Relaxed surfaces of InHf3S6 (C2/m)

Miller indices refer to the conventional cell with roughly a = 6.2 Å, b = 10.8 Å, c = 7.8 Å, beta = 105.5°. A slab's termination, or an adsorbate's site, needn't be the most stable one. Unless it was free, the lattice is the bulk crystal's, which may come from another functional.

A (001) slab (12 Hf, 4 In and 24 S atoms), relaxed in r2SCAN+rVV10:
40
Lattice="6.2207 0 0 0.0015 10.7755 0 0 0 29.8658" pbc="T T F"
In 4.639 8.076 7.76
S 2.593 0.877 9.722
S 5.709 2.69 9.71
S 2.596 4.505 9.727
S 5.696 6.302 9.722
S 2.584 8.079 9.734
S 5.694 9.853 9.734
Hf 0.525 0.916 11.184
Hf 3.635 2.69 11.157
Hf 0.528 4.463 11.182
Hf 3.619 6.263 11.231
Hf 3.612 9.896 11.232
Hf 0.509 8.075 11.255
S 4.669 0.908 12.686
S 1.559 2.692 12.677
S 4.669 4.473 12.685
S 1.549 6.262 12.705
S 4.662 8.083 12.711
S 1.541 9.885 12.707
In 2.608 4.44 14.926
In 5.68 9.911 14.94
S 0.506 0.884 17.189
S 3.617 2.669 17.179
S 0.526 4.466 17.159
S 3.626 6.269 17.155
S 0.517 8.089 17.161
S 3.619 9.879 17.181
Hf 4.676 4.456 18.634
Hf 1.557 6.277 18.611
Hf 4.668 8.089 18.635
Hf 4.651 0.886 18.708
Hf 1.54 2.66 18.681
Hf 1.538 9.888 18.683
S 5.692 2.699 20.143
S 2.593 4.499 20.132
S 5.703 6.273 20.132
S 2.591 8.05 20.144
S 5.691 9.847 20.138
S 2.576 0.886 20.156
In 3.649 6.276 22.105

A (001) slab (6 Hf, 2 In and 12 S atoms), relaxed in r2SCAN+rVV10 with the first 7 atoms held:
20
Lattice="6.2215 0 0 -3.1107 5.3871 0 0 0 27.6387" pbc="T T F"
Hf 5.189 0 11.216
Hf 2.078 1.799 11.216
Hf -1.032 3.588 11.216
S 3.112 0 12.698
S 0.007 1.793 12.706
S 3.118 3.594 12.706
In 1.046 0 14.933
In 3.116 0 7.781
S 1.045 0 9.703
S 4.15 1.793 9.695
S 1.039 3.594 9.695
S 5.194 0 17.144
S 2.082 1.795 17.143
S -1.029 3.592 17.143
Hf 3.12 0 18.648
Hf 0.009 1.796 18.648
Hf 3.119 3.591 18.648
S 1.046 0 20.086
S 4.157 1.796 20.091
S 1.046 3.591 20.091
